Relaxed structures: Im-3m Li(111) on P4/mmm NbIr(101)

2 cells of Li(111) on 3 of NbIr(101), with [10-1] along [10-1]; the film is strained by +0.6% and −2.4% in the plane and +0.6% along its normal. The learned potential PET-MAD placed the film on the substrate, for up to three pairs of terminations. DFT then relaxed up to 6 Å on each side of the interface, with the rest of the substrate held and the rest of the film rigid, and the same atoms of each slab alone.

The interface (Ir18Li24Nb18), relaxed in r2SCAN+rVV10:
60
Lattice="0 4.7974 0 -8.5587 0 0 0 0 38.4" pbc="T T F"
Nb -5.705 0.374 7.349
Nb -2.852 0.374 7.349
Nb 0.001 0.374 7.349
Ir -7.128 2.772 7.541
Ir -4.275 2.772 7.541
Ir -1.422 2.772 7.541
Ir -7.132 0.454 9.569
Ir -4.279 0.454 9.569
Ir -1.427 0.454 9.569
Nb -5.707 2.817 9.793
Nb -2.854 2.817 9.793
Nb -0.001 2.817 9.793
Ir -7.132 2.107 12.014
Ir -4.279 2.107 12.014
Ir -1.426 2.107 12.014
Nb -5.706 4.505 12.014
Nb -2.853 4.505 12.014
Nb 0 4.505 12.014
Nb -5.706 1.404 14.308
Nb -2.853 1.404 14.308
Nb 0 1.404 14.308
Ir -7.132 3.803 14.308
Ir -4.279 3.803 14.308
Ir -1.426 3.803 14.308
Ir -7.127 0.655 16.607
Ir -4.281 0.66 16.615
Ir -1.43 0.655 16.608
Nb -5.71 3.032 16.598
Nb -2.845 3.033 16.603
Nb -0.006 3.027 16.593
Nb -8.557 0.086 18.819
Nb -5.692 0.086 18.868
Nb -2.855 0.097 18.861
Ir -7.138 2.486 18.88
Ir -4.281 2.501 18.876
Ir -1.425 2.479 18.91
Li -8.501 2.026 21.045
Li -5.706 2.135 20.984
Li -2.934 2.184 21.038
Li -1.371 4.201 21.333
Li -7.179 4.341 21.393
Li -4.221 4.657 21.554
Li -1.434 1.186 23.335
Li -5.529 3.276 23.515
Li -7.105 1.003 23.861
Li -2.732 3.518 24.095
Li -8.466 3.468 24.78
Li -4.248 1.025 24.873
Li -1.411 1.074 26.168
Li -5.691 3.473 26.168
Li -7.133 1.077 27.048
Li -2.854 3.475 27.048
Li -4.295 1.079 28.181
Li -0.016 3.478 28.181
Li -1.458 1.078 29.203
Li -5.738 3.477 29.203
Li -7.191 1.085 29.874
Li -2.912 3.484 29.874
Li -4.37 1.087 31.232
Li -0.09 3.485 31.232

The strained slab of Im-3m Li(111) alone (Li24), relaxed in r2SCAN+rVV10:
24
Lattice="0 4.7974 0 -8.5587 0 0 0 0 25.6" pbc="T T F"
Li -1.268 1.077 7.175
Li -5.562 3.476 7.175
Li -2.73 3.475 8.446
Li -7.006 1.077 8.456
Li -4.173 1.076 9.148
Li -8.455 3.475 9.146
Li -1.338 1.077 10.235
Li -5.619 3.475 10.236
Li -7.079 1.076 11.304
Li -2.801 3.475 11.299
Li -4.253 1.077 12.214
Li -8.534 3.476 12.212
Li -1.42 1.077 13.322
Li -5.699 3.476 13.322
Li -7.141 1.08 14.201
Li -2.862 3.478 14.201
Li -4.304 1.082 15.334
Li -0.025 3.481 15.334
Li -1.467 1.082 16.356
Li -5.746 3.48 16.356
Li -7.199 1.088 17.028
Li -2.92 3.487 17.028
Li -4.378 1.09 18.385
Li -0.099 3.488 18.385
